Relaxed structures: P21/c MoO2(10-1) on R-3c Ga2O3(01-12)

1 cell of MoO2(10-1) on 1 of Ga2O3(01-12), with [010] along [2-1-10]; the film is strained by +2.5% and −4.5% in the plane and +0.6% along its normal. The learned potential PET-MAD placed the film on the substrate, for up to three pairs of terminations. DFT then relaxed up to 6 Å on each side of the interface, with the rest of the substrate held and the rest of the film rigid, and the same atoms of each slab alone.

The interface (20 Ga, 10 Mo and 50 O atoms), relaxed in r2SCAN+rVV10:
80
Lattice="4.9855 0 0 0 5.3197 0 0 0 43.2" pbc="T T F"
O 1.763 0.865 6.618
O 0.734 3.525 6.618
Ga 2.32 2.64 7.043
Ga 0.178 5.299 7.042
O 4.029 1.434 7.607
O 3.454 4.095 7.606
Ga 2.539 0.275 8.418
Ga 4.943 2.933 8.418
O 1.713 2.186 8.85
O 0.785 4.846 8.849
O 3.261 0.429 10.203
O 4.22 3.087 10.203
Ga 2.491 2.326 10.575
Ga 0.003 4.985 10.573
O 0.98 1.133 11.332
O 1.513 3.793 11.332
Ga 0 2.605 12.096
Ga 2.493 5.265 12.096
O 3.249 1.842 12.433
O 4.229 4.502 12.433
O 1.736 0.101 13.861
O 0.756 2.76 13.861
Ga 2.493 1.997 14.198
Ga 0 4.657 14.198
O 4.005 0.809 14.962
O 3.473 3.469 14.962
Ga 0 2.281 15.727
Ga 2.493 4.941 15.727
O 1.736 1.518 16.064
O 0.756 4.178 16.064
O 4.229 2.437 17.492
O 3.249 5.097 17.492
Ga 2.493 1.674 17.829
Ga 0 4.333 17.829
O 0.986 0.483 18.599
O 1.509 3.138 18.612
Ga 0.027 1.961 19.364
Ga 2.461 4.613 19.401
O 3.276 1.195 19.667
O 4.213 3.849 19.682
O 0.82 2.11 21.157
O 1.665 4.81 21.155
Ga 2.574 1.411 21.401
Ga 4.93 4.073 21.435
O 3.906 0.218 22.182
O 3.546 2.889 22.206
Ga 0.056 1.599 22.964
Ga 2.549 4.305 23.272
O 1.103 3.119 23.639
O 1.323 0.383 23.782
O 4.15 1.673 24.62
O 3.86 4.359 24.608
Mo 0.214 3.175 25.478
Mo 0.178 0.223 25.555
O 1.33 1.712 26.413
O 1.452 4.332 26.52
O 3.932 3.005 26.92
O 3.833 0.305 27.004
Mo 2.697 1.781 27.871
Mo 2.75 4.188 27.98
O 1.675 0.343 28.923
O 1.582 2.953 29.031
O 4.068 1.649 29.278
O 4.173 4.257 29.389
Mo 0.256 0.41 30.293
Mo 0.196 2.82 30.415
O 1.24 4.294 31.399
O 1.312 1.59 31.506
O 3.827 0.281 31.685
O 3.733 2.906 31.801
Mo 2.673 4.369 32.712
Mo 2.723 1.465 32.801
O 1.669 2.932 33.877
O 1.625 0.235 33.969
O 4.088 1.558 34.313
O 4.02 4.232 34.25
Mo 0.272 2.957 35.114
Mo 0.235 0.169 35.186
O 0.546 1.591 36.424
O 0.357 4.194 36.569

The strained slab of P21/c MoO2(10-1) alone (10 Mo and 20 O atoms), relaxed in r2SCAN+rVV10:
30
Lattice="4.9855 0 0 0 5.3197 0 0 0 25.6" pbc="T T F"
O 4.95 1.645 6.667
O 4.962 4.367 6.661
Mo 0.222 3.009 7.984
Mo 0.181 0.342 8.066
O 1.445 1.682 8.774
O 1.44 4.327 8.812
O 3.846 3.013 9.214
O 3.749 0.336 9.3
Mo 2.712 1.803 10.365
Mo 2.735 4.199 10.425
O 1.665 0.352 11.334
O 1.563 2.984 11.457
O 4.069 1.66 11.69
O 4.159 4.269 11.776
Mo 0.241 0.426 12.735
Mo 0.181 2.836 12.858
O 1.226 4.31 13.841
O 1.297 1.605 13.948
O 3.813 0.297 14.128
O 3.718 2.921 14.243
Mo 2.709 1.481 15.244
Mo 2.658 4.384 15.154
O 1.654 2.948 16.319
O 1.61 0.25 16.411
O 4.005 4.247 16.693
O 4.073 1.574 16.756
Mo 0.221 0.184 17.629
Mo 0.257 2.972 17.557
O 0.531 1.606 18.866
O 0.342 4.209 19.011
